Relaxed crystal structures

LaAl3O6 (C2/c), relaxed in r2SCAN:
{"group": "C2/c", "cell": {"a": 10.785, "b": 8.888, "c": 6.23, "beta": 119.04}, "sites": [["La", "4e", 0, 0.1851, 0.25], ["Al", "4e", 0, 0.8084, 0.25], ["Al", "8f", 0.2042, 0.4411, 0.1754], ["O", "8f", 0.103, 0.2841, 0.0214], ["O", "8f", 0.1097, 0.0804, 0.6807], ["O", "8f", 0.1725, 0.4291, 0.4356]]}
